Relaxed structures: Fm-3m Co2MnSn(111) on P63/mmc GaS(0001)

3 cells of Co2MnSn(111) on 4 of GaS(0001), with [11-2] along [11-20]; the film is strained by −1.6% and −1.6% in the plane and +1.7% along its normal. The learned potential PET-MAD placed the film on the substrate, for up to three pairs of terminations. DFT then relaxed up to 6 Å on each side of the interface, with the rest of the substrate held and the rest of the film rigid, and the same atoms of each slab alone.

The interface (24 Co, 24 Ga, 12 Mn, 24 S and 12 Sn atoms), relaxed in r2SCAN+rVV10:
96
Lattice="7.1568 0 0 -3.5784 6.198 0 0 0 48" pbc="T T F"
S 0 2.069 6.522
S 3.578 2.069 6.522
S -1.789 5.168 6.522
S 1.789 5.168 6.522
Ga 1.789 1.036 7.603
Ga 5.368 1.036 7.603
Ga 0 4.135 7.603
Ga 3.578 4.135 7.603
Ga 1.791 1.032 10.049
Ga 5.37 1.032 10.049
Ga 0.002 4.131 10.049
Ga 3.58 4.131 10.049
S 0 2.066 11.125
S 3.578 2.066 11.125
S -1.789 5.165 11.125
S 1.789 5.165 11.125
S 1.789 1.033 14.276
S 5.368 1.033 14.276
S 0 4.132 14.276
S 3.578 4.132 14.276
Ga 0 2.066 15.35
Ga 3.578 2.066 15.35
Ga -1.789 5.165 15.35
Ga 1.789 5.165 15.35
Ga 0 2.066 17.787
Ga 3.578 2.066 17.787
Ga -1.789 5.165 17.787
Ga 1.789 5.165 17.787
S 1.789 1.033 18.86
S 5.368 1.033 18.86
S 0 4.132 18.86
S 3.578 4.132 18.86
S 0 2.066 22.011
S 3.578 2.066 22.011
S -1.789 5.165 22.011
S 1.789 5.165 22.011
Ga 1.802 1.029 23.09
Ga 5.364 1.046 23.09
Ga 0 4.132 23.068
Ga 3.569 4.122 23.09
Ga 1.866 1.02 25.54
Ga 5.343 1.105 25.539
Ga 0.002 4.132 25.499
Ga 3.534 4.078 25.538
S 0.086 2.06 26.608
S -1.834 5.095 26.61
S 1.755 5.243 26.607
S 3.581 2.071 26.876
Co 1.21 2.114 28.509
Co -2.336 4.078 28.508
Co 1.135 6.166 28.512
Mn 3.581 6.186 29.318
Mn 3.583 2.056 29.351
Mn 0.005 4.118 29.435
Co 2.41 0.011 30.048
Co 5.94 2.059 30.051
Co 2.4 4.094 30.051
Sn 1.187 2.045 31.048
Sn -2.383 4.131 31.048
Sn 1.207 6.18 31.05
Co 3.582 2.052 31.91
Co 0.003 4.117 31.936
Co 3.582 6.183 31.913
Mn 5.965 2.051 32.76
Mn 2.391 4.117 32.76
Mn -1.189 6.186 32.76
Co 1.196 2.052 33.62
Co 4.775 4.118 33.62
Co 1.197 6.183 33.621
Sn 3.581 2.05 34.498
Sn 0.003 4.116 34.498
Sn 3.581 6.181 34.498
Co 5.966 2.05 35.369
Co 2.388 4.116 35.369
Co -1.19 6.181 35.369
Mn 1.195 2.05 36.24
Mn 4.774 4.116 36.24
Mn 1.195 6.181 36.24
Co 3.581 2.05 37.111
Co 0.003 4.116 37.111
Co 3.581 6.181 37.111
Sn 5.966 2.05 37.983
Sn 2.388 4.116 37.983
Sn -1.19 6.181 37.983
Co 1.195 2.05 38.854
Co 4.774 4.116 38.854
Co 1.195 6.181 38.854
Mn 3.581 2.05 39.725
Mn 0.003 4.116 39.725
Mn 3.581 6.181 39.725
Co 5.966 2.05 40.597
Co 2.388 4.116 40.597
Co -1.19 6.181 40.597
Sn 1.195 2.05 41.468
Sn 4.774 4.116 41.468
Sn 1.195 6.181 41.468

The strained slab of Fm-3m Co2MnSn(111) alone (24 Co, 12 Mn and 12 Sn atoms), relaxed in r2SCAN+rVV10:
48
Lattice="7.1568 0 0 -3.5784 6.198 0 0 0 26.88" pbc="T T F"
Co 4.934 0.229 7.013
Co 0.922 2.055 7.022
Co 4.9 3.889 7.001
Mn 3.43 2.067 7.863
Mn 0.062 4.277 7.856
Mn -3.46 5.995 7.854
Co -1.134 1.981 8.169
Co 2.399 0.009 8.601
Co 2.369 4.117 8.587
Sn 4.806 4.065 9.545
Sn 4.8 0.021 9.57
Sn 1.159 2.053 9.578
Co 3.564 2.05 10.42
Co 0.017 4.137 10.418
Co 3.6 6.153 10.413
Mn 5.974 2.045 11.288
Mn 2.394 4.115 11.269
Mn -1.185 6.179 11.269
Co 1.2 2.048 12.131
Co 4.781 4.111 12.118
Co 1.203 6.18 12.129
Sn 3.587 2.045 13.004
Sn 0.008 4.111 13.004
Sn 3.587 6.177 13.004
Co 5.972 2.045 13.876
Co 2.394 4.111 13.876
Co -1.185 6.177 13.876
Mn 1.201 2.045 14.747
Mn 4.779 4.111 14.747
Mn 1.201 6.177 14.747
Co 3.587 2.045 15.618
Co 0.008 4.111 15.618
Co 3.587 6.177 15.618
Sn 5.972 2.045 16.49
Sn 2.394 4.111 16.49
Sn -1.185 6.177 16.49
Co 1.201 2.045 17.361
Co 4.779 4.111 17.361
Co 1.201 6.177 17.361
Mn 3.587 2.045 18.232
Mn 0.008 4.111 18.232
Mn 3.587 6.177 18.232
Co 5.972 2.045 19.103
Co 2.394 4.111 19.103
Co -1.185 6.177 19.103
Sn 1.201 2.045 19.975
Sn 4.779 4.111 19.975
Sn 1.201 6.177 19.975

The interface (24 Co, 24 Ga, 12 Mn, 24 S and 12 Sn atoms), relaxed in r2SCAN+rVV10:
96
Lattice="7.1568 0 0 -3.5784 6.198 0 0 0 50.4" pbc="T T F"
S 0 2.069 7.08
S 3.578 2.069 7.08
S -1.789 5.168 7.08
S 1.789 5.168 7.08
Ga 1.789 1.036 8.16
Ga 5.368 1.036 8.16
Ga 0 4.135 8.16
Ga 3.578 4.135 8.16
Ga 1.791 1.032 10.606
Ga 5.37 1.032 10.606
Ga 0.002 4.131 10.606
Ga 3.58 4.131 10.606
S 0 2.066 11.682
S 3.578 2.066 11.682
S -1.789 5.165 11.682
S 1.789 5.165 11.682
S 1.789 1.033 14.833
S 5.368 1.033 14.833
S 0 4.132 14.833
S 3.578 4.132 14.833
Ga 0 2.066 15.907
Ga 3.578 2.066 15.907
Ga -1.789 5.165 15.907
Ga 1.789 5.165 15.907
Ga 0 2.066 18.344
Ga 3.578 2.066 18.344
Ga -1.789 5.165 18.344
Ga 1.789 5.165 18.344
S 1.789 1.033 19.417
S 5.368 1.033 19.417
S 0 4.132 19.417
S 3.578 4.132 19.417
S 0 2.066 22.569
S 3.578 2.066 22.569
S -1.789 5.165 22.569
S 1.789 5.165 22.569
Ga 1.789 1.033 23.628
Ga 5.366 1.035 23.63
Ga -0.001 4.13 23.629
Ga 3.58 4.132 23.63
Ga 1.789 1.036 26.054
Ga 5.362 1.053 26.058
Ga -0.012 4.124 26.056
Ga 3.593 4.129 26.058
S -0.001 2.063 27.136
S 3.572 2.073 27.141
S -1.783 5.17 27.136
S 1.788 5.168 27.109
Sn 1.751 0.83 30.346
Sn 5.318 2.901 30.342
Sn 1.746 4.965 30.351
Co 4.137 0.829 31.262
Co 0.555 2.904 31.255
Co 4.125 4.966 31.261
Mn 6.518 0.833 32.081
Mn 2.937 2.897 32.084
Mn -0.641 4.964 32.082
Co 1.744 0.829 32.948
Co 5.322 2.895 32.947
Co 1.744 4.962 32.958
Sn 4.129 0.829 33.829
Sn 0.55 2.894 33.827
Sn 4.13 4.961 33.829
Co 6.515 0.829 34.694
Co 2.936 2.894 34.694
Co -0.643 4.96 34.694
Mn 1.743 0.828 35.553
Mn 5.322 2.894 35.553
Mn 1.743 4.96 35.554
Co 4.128 0.828 36.404
Co 0.55 2.894 36.404
Co 4.128 4.96 36.404
Sn 6.514 0.828 37.275
Sn 2.936 2.894 37.275
Sn -0.643 4.96 37.275
Co 1.743 0.828 38.147
Co 5.321 2.894 38.147
Co 1.743 4.96 38.147
Mn 4.128 0.828 39.018
Mn 0.55 2.894 39.018
Mn 4.128 4.96 39.018
Co 6.514 0.828 39.889
Co 2.936 2.894 39.889
Co -0.643 4.96 39.889
Sn 1.743 0.828 40.761
Sn 5.321 2.894 40.761
Sn 1.743 4.96 40.761
Co 4.128 0.828 41.632
Co 0.55 2.894 41.632
Co 4.128 4.96 41.632
Mn 6.514 0.828 42.503
Mn 2.936 2.894 42.503
Mn -0.643 4.96 42.503
Co 1.743 0.828 43.375
Co 5.321 2.894 43.375
Co 1.743 4.96 43.375

The strained slab of Fm-3m Co2MnSn(111) alone (24 Co, 12 Mn and 12 Sn atoms), relaxed in r2SCAN+rVV10:
48
Lattice="7.1568 0 0 -3.5784 6.198 0 0 0 26.88" pbc="T T F"
Sn 1.746 0.832 6.925
Sn 5.324 2.898 6.925
Sn 1.746 4.964 6.925
Co 4.132 0.834 7.843
Co 0.554 2.9 7.843
Co 4.132 4.965 7.843
Mn 6.517 0.833 8.681
Mn 2.939 2.899 8.681
Mn -0.639 4.965 8.681
Co 1.745 0.83 9.54
Co 5.323 2.896 9.54
Co 1.745 4.962 9.54
Sn 4.13 0.83 10.421
Sn 0.552 2.896 10.421
Sn 4.13 4.962 10.421
Co 6.516 0.83 11.294
Co 2.937 2.896 11.294
Co -0.641 4.962 11.294
Mn 1.744 0.83 12.148
Mn 5.323 2.896 12.148
Mn 1.744 4.961 12.148
Co 4.13 0.829 13.004
Co 0.551 2.895 13.004
Co 4.13 4.961 13.004
Sn 6.515 0.829 13.876
Sn 2.937 2.895 13.876
Sn -0.641 4.961 13.876
Co 1.744 0.829 14.747
Co 5.323 2.895 14.747
Co 1.744 4.961 14.747
Mn 4.13 0.829 15.618
Mn 0.551 2.895 15.618
Mn 4.13 4.961 15.618
Co 6.515 0.829 16.49
Co 2.937 2.895 16.49
Co -0.641 4.961 16.49
Sn 1.744 0.829 17.361
Sn 5.323 2.895 17.361
Sn 1.744 4.961 17.361
Co 4.13 0.829 18.232
Co 0.551 2.895 18.232
Co 4.13 4.961 18.232
Mn 6.515 0.829 19.103
Mn 2.937 2.895 19.103
Mn -0.641 4.961 19.103
Co 1.744 0.829 19.975
Co 5.323 2.895 19.975
Co 1.744 4.961 19.975
